Relaxed structures from a DFT study of acetylacetone (enol) adsorbed on TiN(111), with a full layer of NH in the places of the next N

They can include metastable forms and reference structures, such as a clean host or a free molecule. Learned potentials proposed many of the starting structures, and made any amorphous part.

A slab (C5H20N48O14Ti48), relaxed in r2SCAN+rVV10 with the first 48 atoms held:
135
Lattice="10.3475 0 0 -5.1737 8.9612 0 0 0 31" pbc="T T F"
O 1.725 0 5
O 6.898 0 5
O -0.862 1.494 5
O 4.311 1.494 5
O 1.725 2.987 5
O 6.898 2.987 5
O -0.862 4.481 5
O 4.311 4.481 5
O -3.449 5.974 5
O 1.725 5.974 5
O -0.862 7.468 5
O 4.311 7.468 5
Ti 3.449 0 5.95
Ti 8.623 0 5.95
Ti 0.862 1.494 5.95
Ti 6.036 1.494 5.95
Ti -1.725 2.987 5.95
Ti 3.449 2.987 5.95
Ti 0.862 4.481 5.95
Ti 6.036 4.481 5.95
Ti -1.725 5.974 5.95
Ti 3.449 5.974 5.95
Ti -4.311 7.468 5.95
Ti 0.862 7.468 5.95
N 0 0 7.17
N 5.174 0 7.17
N 2.587 1.494 7.17
N 7.761 1.494 7.17
N 0 2.987 7.17
N 5.174 2.987 7.17
N -2.587 4.481 7.17
N 2.587 4.481 7.17
N 0 5.974 7.17
N 5.174 5.974 7.17
N -2.587 7.468 7.17
N 2.587 7.468 7.17
Ti 1.725 0 8.389
Ti 6.898 0 8.389
Ti -0.862 1.494 8.389
Ti 4.311 1.494 8.389
Ti 1.725 2.987 8.389
Ti 6.898 2.987 8.389
Ti -0.862 4.481 8.389
Ti 4.311 4.481 8.389
Ti -3.449 5.974 8.389
Ti 1.725 5.974 8.389
Ti -0.862 7.468 8.389
Ti 4.311 7.468 8.389
N 3.451 0.001 9.61
N 8.622 0 9.611
N 0.862 1.495 9.61
N 6.036 1.493 9.612
N -1.725 2.987 9.611
N 3.449 2.987 9.611
N 0.862 4.481 9.612
N 6.036 4.48 9.61
N -1.724 5.974 9.611
N 3.448 5.974 9.61
N -4.311 7.468 9.608
N 0.862 7.468 9.612
Ti 0.002 0.001 10.829
Ti 5.172 0 10.838
Ti 2.586 1.492 10.831
Ti 7.761 1.496 10.84
Ti 0 2.986 10.838
Ti 5.177 2.987 10.835
Ti -2.586 4.478 10.835
Ti 2.585 4.483 10.837
Ti 0.001 5.976 10.839
Ti 5.175 5.977 10.828
Ti -2.586 7.471 10.828
Ti 2.585 7.467 10.838
N 1.725 0.001 12.05
N 4.312 1.49 12.05
N 1.721 2.986 12.05
N 4.312 4.483 12.046
N 6.897 5.975 12.042
N 4.312 7.466 12.046
N 6.896 -0.001 12.054
N -0.862 1.497 12.052
N 6.899 2.987 12.059
N -0.862 4.478 12.053
N 1.725 5.975 12.061
N -0.86 7.47 12.052
Ti 8.631 0.007 13.266
Ti 0.86 1.498 13.287
Ti 6.04 1.495 13.294
Ti -1.729 3 13.302
Ti 3.446 2.981 13.262
Ti 0.863 4.487 13.296
Ti 6.034 4.48 13.284
Ti -1.726 5.984 13.264
Ti 3.454 5.974 13.293
Ti -4.31 7.472 13.274
Ti 0.874 7.471 13.303
Ti -1.724 8.959 13.288
N 5.165 2.988 14.347
N 2.591 4.474 14.347
N 5.175 5.974 14.346
N 5.174 0.001 14.366
N 2.588 1.496 14.354
N 7.763 1.491 14.358
N 0 2.989 14.365
N -2.589 4.492 14.357
N -0.005 5.975 14.358
N -2.59 7.463 14.354
N 2.595 7.473 14.357
N 5.172 8.959 14.353
H 7.799 1.408 15.369
H 2.575 1.471 15.369
H -0.01 2.971 15.38
H 5.062 2.987 15.355
H 2.654 4.391 15.354
H -2.598 4.62 15.364
H -0.113 5.962 15.366
H 5.249 5.99 15.356
H -2.624 7.415 15.368
H 2.703 7.527 15.365
H -0.016 8.948 15.38
H 5.16 8.92 15.367
H 6.879 3.043 16.571
H 1.702 6.024 16.621
O 6.298 5.589 17.461
H 5.129 6.545 17.479
O 4.123 6.768 17.496
C 6.501 3.225 17.584
C 4.27 4.433 17.634
C 5.694 4.489 17.566
C 2.048 5.645 17.59
C 3.531 5.594 17.582
H 3.764 3.482 17.717
H 1.614 4.661 17.757
H 5.916 2.36 17.896
H 7.364 3.353 18.239
H 1.702 6.339 18.358

A slab (C5H20N48O14Ti48), relaxed in r2SCAN+rVV10 with the first 48 atoms held:
135
Lattice="10.3475 0 0 -5.1737 8.9612 0 0 0 31" pbc="T T F"
O 1.725 0 5
O 6.898 0 5
O -0.862 1.494 5
O 4.311 1.494 5
O 1.725 2.987 5
O 6.898 2.987 5
O -0.862 4.481 5
O 4.311 4.481 5
O -3.449 5.974 5
O 1.725 5.974 5
O -0.862 7.468 5
O 4.311 7.468 5
Ti 3.449 0 5.95
Ti 8.623 0 5.95
Ti 0.862 1.494 5.95
Ti 6.036 1.494 5.95
Ti -1.725 2.987 5.95
Ti 3.449 2.987 5.95
Ti 0.862 4.481 5.95
Ti 6.036 4.481 5.95
Ti -1.725 5.974 5.95
Ti 3.449 5.974 5.95
Ti -4.311 7.468 5.95
Ti 0.862 7.468 5.95
N 0 0 7.17
N 5.174 0 7.17
N 2.587 1.494 7.17
N 7.761 1.494 7.17
N 0 2.987 7.17
N 5.174 2.987 7.17
N -2.587 4.481 7.17
N 2.587 4.481 7.17
N 0 5.974 7.17
N 5.174 5.974 7.17
N -2.587 7.468 7.17
N 2.587 7.468 7.17
Ti 1.725 0 8.389
Ti 6.898 0 8.389
Ti -0.862 1.494 8.389
Ti 4.311 1.494 8.389
Ti 1.725 2.987 8.389
Ti 6.898 2.987 8.389
Ti -0.862 4.481 8.389
Ti 4.311 4.481 8.389
Ti -3.449 5.974 8.389
Ti 1.725 5.974 8.389
Ti -0.862 7.468 8.389
Ti 4.311 7.468 8.389
N 3.45 0.001 9.611
N 8.622 0 9.61
N 0.864 1.495 9.609
N 6.035 1.494 9.612
N -1.726 2.988 9.61
N 3.45 2.988 9.613
N 0.864 4.482 9.61
N 6.035 4.48 9.612
N -1.725 5.974 9.61
N 3.45 5.974 9.611
N -4.312 7.467 9.61
N 0.862 7.469 9.611
Ti 0.003 0.003 10.828
Ti 5.174 0.003 10.838
Ti 2.584 1.494 10.835
Ti 7.758 1.495 10.834
Ti 0.002 2.989 10.828
Ti 5.175 2.988 10.844
Ti -2.584 4.481 10.836
Ti 2.589 4.482 10.838
Ti -0.003 5.974 10.831
Ti 5.173 5.974 10.838
Ti -2.586 7.468 10.832
Ti 2.587 7.47 10.834
N 1.724 0.002 12.049
N -0.861 1.495 12.042
N -0.863 4.482 12.049
N 1.725 5.974 12.049
N -0.864 7.467 12.05
N 4.311 7.468 12.048
N 6.897 0.003 12.053
N 4.314 1.494 12.057
N 1.725 2.987 12.05
N 6.897 2.987 12.057
N 4.311 4.482 12.059
N -3.449 5.975 12.051
Ti 3.451 0.008 13.281
Ti 0.861 1.501 13.282
Ti 6.049 1.492 13.309
Ti -1.726 2.995 13.275
Ti 3.453 2.989 13.29
Ti 0.856 4.482 13.278
Ti 6.039 4.489 13.293
Ti -1.726 5.985 13.288
Ti 3.456 5.972 13.298
Ti -4.311 7.482 13.276
Ti 0.867 7.465 13.277
Ti 3.452 8.959 13.273
N -0.002 0.005 14.348
N 2.589 7.468 14.344
N 2.585 1.495 14.356
N 7.769 1.494 14.357
N -0.003 2.986 14.356
N 5.175 2.986 14.365
N -2.586 4.486 14.357
N 2.582 4.481 14.355
N 0.001 5.976 14.356
N 5.176 5.979 14.356
N -2.588 7.472 14.356
N 0 8.956 14.356
H 10.291 0.036 15.361
H 2.557 1.472 15.37
H 7.936 1.475 15.358
H -0.032 2.952 15.37
H 5.18 2.979 15.379
H -2.578 4.465 15.371
H 2.502 4.457 15.364
H -0.009 5.961 15.37
H 5.237 6.085 15.364
H 2.556 7.45 15.357
H -2.628 7.463 15.37
H -0.049 8.888 15.366
H 6.313 1.151 16.746
H 4.085 4.728 16.824
O 8.813 0.406 17.422
H 4.565 8.195 17.414
O 4.788 7.186 17.468
C 2.541 8.784 17.625
C 6.471 0.656 17.709
C 3.62 6.611 17.664
C 3.666 5.13 17.752
C 2.471 7.367 17.76
H 2.678 4.706 17.916
H 1.521 6.878 17.923
H 5.589 0.067 17.959
H 6.614 1.439 18.456
H 4.332 4.828 18.564

A slab (C5H20N48O14Ti48), relaxed in r2SCAN+rVV10 with the first 48 atoms held:
135
Lattice="10.3475 0 0 -5.1737 8.9612 0 0 0 31" pbc="T T F"
O 1.725 0 5
O 6.898 0 5
O -0.862 1.494 5
O 4.311 1.494 5
O 1.725 2.987 5
O 6.898 2.987 5
O -0.862 4.481 5
O 4.311 4.481 5
O -3.449 5.974 5
O 1.725 5.974 5
O -0.862 7.468 5
O 4.311 7.468 5
Ti 3.449 0 5.95
Ti 8.623 0 5.95
Ti 0.862 1.494 5.95
Ti 6.036 1.494 5.95
Ti -1.725 2.987 5.95
Ti 3.449 2.987 5.95
Ti 0.862 4.481 5.95
Ti 6.036 4.481 5.95
Ti -1.725 5.974 5.95
Ti 3.449 5.974 5.95
Ti -4.311 7.468 5.95
Ti 0.862 7.468 5.95
N 0 0 7.17
N 5.174 0 7.17
N 2.587 1.494 7.17
N 7.761 1.494 7.17
N 0 2.987 7.17
N 5.174 2.987 7.17
N -2.587 4.481 7.17
N 2.587 4.481 7.17
N 0 5.974 7.17
N 5.174 5.974 7.17
N -2.587 7.468 7.17
N 2.587 7.468 7.17
Ti 1.725 0 8.389
Ti 6.898 0 8.389
Ti -0.862 1.494 8.389
Ti 4.311 1.494 8.389
Ti 1.725 2.987 8.389
Ti 6.898 2.987 8.389
Ti -0.862 4.481 8.389
Ti 4.311 4.481 8.389
Ti -3.449 5.974 8.389
Ti 1.725 5.974 8.389
Ti -0.862 7.468 8.389
Ti 4.311 7.468 8.389
N 8.623 0 9.611
N 0.862 1.493 9.609
N 6.036 1.493 9.611
N -1.726 2.987 9.61
N 3.45 2.987 9.609
N 0.862 4.482 9.608
N 6.036 4.481 9.611
N -1.725 5.975 9.611
N 3.45 5.976 9.61
N -4.311 7.468 9.612
N 0.863 7.469 9.611
N -1.724 8.96 9.611
Ti 0 0.002 10.836
Ti 5.174 0 10.839
Ti 2.589 1.495 10.83
Ti 7.76 1.493 10.836
Ti 0.001 2.988 10.829
Ti 5.171 2.987 10.834
Ti -2.588 4.485 10.836
Ti 2.59 4.482 10.828
Ti -0.002 5.976 10.834
Ti 5.173 5.976 10.838
Ti -2.584 7.466 10.839
Ti 2.59 7.471 10.838
N 1.726 0 12.047
N 1.727 2.987 12.043
N 6.896 2.987 12.047
N -0.865 4.485 12.049
N 1.727 5.976 12.044
N 6.901 0.001 12.057
N 4.311 1.495 12.052
N 9.484 1.491 12.051
N 4.31 4.481 12.052
N -3.446 5.975 12.057
N -0.864 7.466 12.058
N 4.31 7.47 12.058
Ti 3.448 0.009 13.283
Ti 8.626 0.001 13.309
Ti 0.864 1.499 13.273
Ti 6.038 1.499 13.286
Ti -1.713 2.991 13.272
Ti 3.449 2.992 13.286
Ti 0.866 4.485 13.261
Ti 6.04 4.483 13.283
Ti -1.72 5.98 13.312
Ti 3.449 5.972 13.286
Ti 0.859 7.475 13.281
Ti 6.034 7.467 13.282
N 0.003 2.989 14.333
N 0.005 0.002 14.359
N 5.173 0.004 14.354
N 2.582 1.495 14.357
N 7.761 1.501 14.354
N 5.178 2.988 14.358
N 2.581 4.481 14.356
N 7.762 4.474 14.356
N 0.008 5.973 14.357
N 5.173 5.971 14.354
N -2.591 7.474 14.363
N 2.582 7.463 14.363
H 0.048 3.028 15.344
H 0.111 0.053 15.367
H 2.546 1.49 15.372
H 7.741 1.578 15.364
H 5.141 2.983 15.372
H 7.724 4.373 15.364
H 2.516 4.467 15.369
H 0.132 5.9 15.362
H 5.16 5.963 15.368
H 2.537 7.389 15.373
H -2.631 7.528 15.376
H -0.015 8.947 15.368
H -1.646 5.915 16.596
H 3.535 8.92 16.708
O 0.244 1.679 17.506
H 0.574 2.655 17.477
O 0.361 4.15 17.464
C 9.282 1.781 17.612
C -0.89 4.204 17.589
C -1.556 5.546 17.625
C 8.559 0.486 17.656
C -1.675 3.015 17.667
H 7.492 0.628 17.815
H 7.598 3.075 17.768
H -2.554 5.503 18.061
H -0.932 6.251 18.175
H 3.796 8.819 18.449

A slab (C5H20N48O14Ti48), relaxed in r2SCAN+rVV10 with the first 48 atoms held:
135
Lattice="10.3475 0 0 -5.1737 8.9612 0 0 0 31" pbc="T T F"
O 1.725 0 5
O 6.898 0 5
O -0.862 1.494 5
O 4.311 1.494 5
O 1.725 2.987 5
O 6.898 2.987 5
O -0.862 4.481 5
O 4.311 4.481 5
O -3.449 5.974 5
O 1.725 5.974 5
O -0.862 7.468 5
O 4.311 7.468 5
Ti 3.449 0 5.95
Ti 8.623 0 5.95
Ti 0.862 1.494 5.95
Ti 6.036 1.494 5.95
Ti -1.725 2.987 5.95
Ti 3.449 2.987 5.95
Ti 0.862 4.481 5.95
Ti 6.036 4.481 5.95
Ti -1.725 5.974 5.95
Ti 3.449 5.974 5.95
Ti -4.311 7.468 5.95
Ti 0.862 7.468 5.95
N 0 0 7.17
N 5.174 0 7.17
N 2.587 1.494 7.17
N 7.761 1.494 7.17
N 0 2.987 7.17
N 5.174 2.987 7.17
N -2.587 4.481 7.17
N 2.587 4.481 7.17
N 0 5.974 7.17
N 5.174 5.974 7.17
N -2.587 7.468 7.17
N 2.587 7.468 7.17
Ti 1.725 0 8.389
Ti 6.898 0 8.389
Ti -0.862 1.494 8.389
Ti 4.311 1.494 8.389
Ti 1.725 2.987 8.389
Ti 6.898 2.987 8.389
Ti -0.862 4.481 8.389
Ti 4.311 4.481 8.389
Ti -3.449 5.974 8.389
Ti 1.725 5.974 8.389
Ti -0.862 7.468 8.389
Ti 4.311 7.468 8.389
N 8.623 0 9.611
N 0.862 1.493 9.609
N 6.036 1.493 9.611
N 3.449 2.987 9.609
N 8.622 2.987 9.61
N 0.862 4.482 9.608
N 6.036 4.481 9.611
N -1.725 5.975 9.611
N 3.45 5.976 9.61
N -4.311 7.468 9.612
N 0.863 7.469 9.612
N -1.724 8.96 9.611
Ti 0 0.002 10.836
Ti 5.174 0 10.839
Ti 2.589 1.495 10.83
Ti 7.76 1.493 10.836
Ti 0.001 2.988 10.829
Ti 5.171 2.988 10.834
Ti -2.588 4.485 10.836
Ti 2.589 4.482 10.828
Ti -0.002 5.976 10.834
Ti 5.173 5.976 10.838
Ti -2.584 7.466 10.839
Ti 2.59 7.471 10.838
N 1.725 0 12.048
N 1.727 2.987 12.043
N 6.896 2.987 12.047
N -0.865 4.485 12.048
N 1.727 5.976 12.044
N 6.901 0.001 12.057
N 4.311 1.495 12.052
N 9.484 1.491 12.051
N 4.31 4.481 12.052
N -3.446 5.975 12.057
N -0.864 7.466 12.058
N 4.31 7.47 12.058
Ti 3.447 0.009 13.284
Ti 8.625 0.001 13.309
Ti 0.864 1.499 13.274
Ti 6.038 1.499 13.286
Ti -1.713 2.991 13.273
Ti 3.449 2.993 13.286
Ti 0.866 4.485 13.261
Ti 6.04 4.483 13.283
Ti -1.719 5.98 13.311
Ti 3.449 5.972 13.286
Ti 0.859 7.475 13.282
Ti 6.034 7.468 13.283
N 0.003 2.99 14.334
N 0.005 0.002 14.359
N 5.173 0.005 14.354
N 2.582 1.496 14.358
N 7.761 1.5 14.354
N 5.178 2.988 14.358
N 2.581 4.482 14.355
N 7.762 4.475 14.356
N 0.007 5.973 14.358
N 5.173 5.971 14.354
N -2.591 7.474 14.363
N 2.582 7.462 14.363
H 0.047 3.033 15.344
H 0.108 0.054 15.368
H 2.547 1.492 15.372
H 7.74 1.581 15.364
H 5.142 2.983 15.372
H 7.727 4.381 15.365
H 2.518 4.466 15.369
H 0.128 5.891 15.363
H 5.16 5.963 15.368
H 2.535 7.386 15.373
H -2.632 7.523 15.375
H -0.015 8.947 15.368
H -1.633 5.952 16.619
H 3.521 8.901 16.703
O 0.207 1.683 17.512
H 0.522 2.665 17.482
O 0.289 4.155 17.464
C 9.244 1.766 17.613
C -0.964 4.19 17.588
C -1.645 5.525 17.628
C 8.539 0.461 17.653
C 8.616 2.991 17.665
H 7.47 0.588 17.815
H 7.54 3.035 17.762
H -2.679 5.456 17.963
H -1.085 6.2 18.276
H 3.785 8.796 18.443

A slab (C5H20N48O14Ti48), relaxed in rev-vdW-DF2 with the first 48 atoms held:
135
Lattice="10.362 0 0 -5.181 8.9737 0 0 0 31.0434" pbc="T T F"
O 1.727 0 5.007
O 6.908 0 5.007
O -0.863 1.496 5.007
O 4.317 1.496 5.007
O 1.727 2.991 5.007
O 6.908 2.991 5.007
O -0.863 4.487 5.007
O 4.317 4.487 5.007
O -3.454 5.982 5.007
O 1.727 5.982 5.007
O -0.863 7.479 5.007
O 4.317 7.479 5.007
Ti 3.454 0 5.958
Ti 8.635 0 5.958
Ti 0.863 1.496 5.958
Ti 6.045 1.496 5.958
Ti -1.727 2.991 5.958
Ti 3.454 2.991 5.958
Ti 0.863 4.487 5.958
Ti 6.045 4.487 5.958
Ti -1.727 5.982 5.958
Ti 3.454 5.982 5.958
Ti -4.317 7.479 5.958
Ti 0.863 7.479 5.958
N 0 0 7.18
N 5.181 0 7.18
N 2.591 1.496 7.18
N 7.772 1.496 7.18
N 0 2.991 7.18
N 5.181 2.991 7.18
N -2.591 4.487 7.18
N 2.591 4.487 7.18
N 0 5.982 7.18
N 5.181 5.982 7.18
N -2.591 7.479 7.18
N 2.591 7.479 7.18
Ti 1.727 0 8.401
Ti 6.908 0 8.401
Ti -0.863 1.496 8.401
Ti 4.317 1.496 8.401
Ti 1.727 2.991 8.401
Ti 6.908 2.991 8.401
Ti -0.863 4.487 8.401
Ti 4.317 4.487 8.401
Ti -3.454 5.982 8.401
Ti 1.727 5.982 8.401
Ti -0.863 7.479 8.401
Ti 4.317 7.479 8.401
N 3.456 0.001 9.623
N 8.634 0.001 9.624
N 0.863 1.498 9.623
N 6.045 1.495 9.625
N -1.727 2.991 9.624
N 3.454 2.992 9.624
N 0.863 4.487 9.625
N 6.045 4.487 9.623
N -1.726 5.982 9.624
N 3.453 5.983 9.623
N -4.317 7.479 9.622
N 0.864 7.478 9.625
Ti 0.002 0.002 10.846
Ti 2.59 1.495 10.848
Ti 5.183 5.986 10.845
Ti -2.589 7.482 10.844
Ti 5.18 0.001 10.853
Ti 7.772 1.499 10.855
Ti 0.001 2.991 10.853
Ti 5.184 2.992 10.85
Ti -2.59 4.486 10.85
Ti 2.589 4.49 10.852
Ti 0.001 5.985 10.854
Ti 2.59 7.478 10.853
N 1.728 0.001 12.066
N 6.906 0 12.07
N -0.863 1.499 12.068
N 4.318 1.493 12.066
N 1.724 2.991 12.067
N 6.909 2.991 12.074
N -0.863 4.486 12.069
N 4.318 4.49 12.062
N -3.455 5.984 12.059
N 1.727 5.984 12.076
N -0.862 7.481 12.068
N 4.318 7.478 12.063
Ti 8.642 0.005 13.286
Ti 0.861 1.5 13.302
Ti 6.047 1.497 13.308
Ti -1.731 3.003 13.315
Ti 3.451 2.986 13.28
Ti 0.865 4.493 13.311
Ti 6.042 4.487 13.299
Ti -1.729 5.992 13.281
Ti 3.459 5.983 13.306
Ti -4.317 7.482 13.29
Ti 0.874 7.481 13.316
Ti -1.726 8.972 13.303
N 5.181 0.001 14.39
N 2.591 1.498 14.381
N 7.773 1.495 14.384
N 0 2.994 14.39
N 5.173 2.993 14.373
N -2.593 4.497 14.382
N 2.595 4.482 14.374
N -0.004 5.984 14.383
N 5.182 5.982 14.374
N -2.593 7.474 14.38
N 2.597 7.482 14.383
N 5.179 8.973 14.38
H 7.803 1.426 15.405
H 2.581 1.479 15.405
H -0.009 2.977 15.414
H 5.086 2.993 15.392
H 2.656 4.418 15.392
H -2.603 4.601 15.401
H -0.103 5.975 15.401
H 5.253 5.997 15.393
H -2.624 7.435 15.404
H 2.69 7.518 15.402
H 5.171 8.941 15.403
H -0.012 8.963 15.414
H 6.862 3.045 16.737
H 1.571 6.009 16.788
O 6.208 5.6 17.577
H 5.038 6.535 17.588
O 4.013 6.754 17.61
C 6.447 3.23 17.743
C 5.615 4.483 17.701
C 1.942 5.602 17.744
C 3.431 5.569 17.716
C 4.189 4.411 17.773
H 3.692 3.448 17.873
H 1.518 4.602 17.893
H 5.866 2.35 18.049
H 7.296 3.375 18.426
H 1.595 6.273 18.545

A slab (C5H20N48O14Ti48), relaxed in vdW-DF2 with the first 48 atoms held:
135
Lattice="10.6041 0 0 -5.3021 9.1834 0 0 0 31.7688" pbc="T T F"
O 1.768 0 5.124
O 7.069 0 5.124
O -0.883 1.531 5.124
O 4.418 1.531 5.124
O 1.768 3.061 5.124
O 7.069 3.061 5.124
O -0.883 4.592 5.124
O 4.418 4.592 5.124
O -3.535 6.122 5.124
O 1.768 6.122 5.124
O -0.883 7.653 5.124
O 4.418 7.653 5.124
Ti 3.534 0 6.098
Ti 8.837 0 6.098
Ti 0.883 1.531 6.098
Ti 6.186 1.531 6.098
Ti -1.768 3.061 6.098
Ti 3.534 3.061 6.098
Ti 0.883 4.592 6.098
Ti 6.186 4.592 6.098
Ti -1.768 6.122 6.098
Ti 3.534 6.122 6.098
Ti -4.418 7.653 6.098
Ti 0.883 7.653 6.098
N 0 0 7.348
N 5.302 0 7.348
N 2.651 1.531 7.348
N 7.953 1.531 7.348
N 0 3.061 7.348
N 5.302 3.061 7.348
N -2.651 4.592 7.348
N 2.651 4.592 7.348
N 0 6.122 7.348
N 5.302 6.122 7.348
N -2.651 7.653 7.348
N 2.651 7.653 7.348
Ti 1.768 0 8.597
Ti 7.069 0 8.597
Ti -0.883 1.531 8.597
Ti 4.418 1.531 8.597
Ti 1.768 3.061 8.597
Ti 7.069 3.061 8.597
Ti -0.883 4.592 8.597
Ti 4.418 4.592 8.597
Ti -3.535 6.122 8.597
Ti 1.768 6.122 8.597
Ti -0.883 7.653 8.597
Ti 4.418 7.653 8.597
N 3.536 0.001 9.847
N 8.836 0 9.848
N 0.884 1.532 9.847
N 6.187 1.53 9.848
N -1.767 3.061 9.848
N 3.535 3.062 9.848
N 0.884 4.592 9.849
N 6.186 4.591 9.846
N -1.767 6.122 9.847
N 3.534 6.123 9.848
N -4.418 7.654 9.846
N 0.884 7.653 9.849
Ti 0.002 0.002 11.099
Ti 5.301 0.001 11.105
Ti 2.651 1.53 11.101
Ti 7.955 1.533 11.106
Ti 0.001 3.061 11.106
Ti 5.306 3.063 11.101
Ti -2.649 4.591 11.1
Ti 2.65 4.594 11.105
Ti 0 6.124 11.105
Ti 5.304 6.125 11.098
Ti -2.649 7.657 11.096
Ti 2.65 7.654 11.107
N 1.768 0.001 12.345
N 7.068 0 12.348
N -0.883 1.532 12.348
N 4.418 1.528 12.345
N 1.765 3.061 12.346
N 7.071 3.062 12.349
N -0.883 4.59 12.347
N 4.419 4.594 12.342
N -3.534 6.123 12.337
N -0.883 7.655 12.346
N 4.419 7.653 12.343
N 1.768 6.123 12.353
Ti 8.843 0.006 13.608
Ti 0.883 1.537 13.616
Ti 6.189 1.53 13.617
Ti -1.771 3.072 13.627
Ti 3.534 3.057 13.601
Ti 0.886 4.598 13.624
Ti 6.184 4.591 13.611
Ti -1.77 6.13 13.598
Ti 3.542 6.124 13.624
Ti -4.418 7.659 13.605
Ti 0.893 7.654 13.629
Ti -1.767 9.181 13.62
N 0 -0.001 14.693
N 5.302 0 14.701
N 2.652 1.532 14.695
N 7.954 1.531 14.697
N 0 3.064 14.702
N 5.297 3.062 14.686
N -2.655 4.6 14.694
N 2.654 4.588 14.688
N -0.004 6.124 14.695
N 5.305 6.122 14.685
N -2.654 7.649 14.693
N 2.657 7.655 14.697
H 2.647 1.52 15.715
H 7.964 1.495 15.716
H 5.259 3.048 15.703
H -0.007 3.052 15.722
H 2.699 4.542 15.704
H -2.666 4.677 15.711
H -0.074 6.119 15.712
H 5.387 6.133 15.699
H -2.68 7.614 15.712
H 2.718 7.673 15.715
H -0.007 9.177 15.721
H 5.3 9.165 15.713
H 7.067 3.252 17.284
H 1.464 6.057 17.301
O 6.217 5.734 17.919
H 4.892 6.777 17.928
O 3.891 6.888 17.977
C 5.631 4.626 18.097
C 3.385 5.648 18.134
C 6.475 3.363 18.197
C 4.194 4.535 18.201
C 1.887 5.622 18.212
H 5.873 2.466 18.343
H 3.732 3.566 18.333
H 1.513 4.605 18.327
H 7.175 3.466 19.03
H 1.544 6.23 19.054
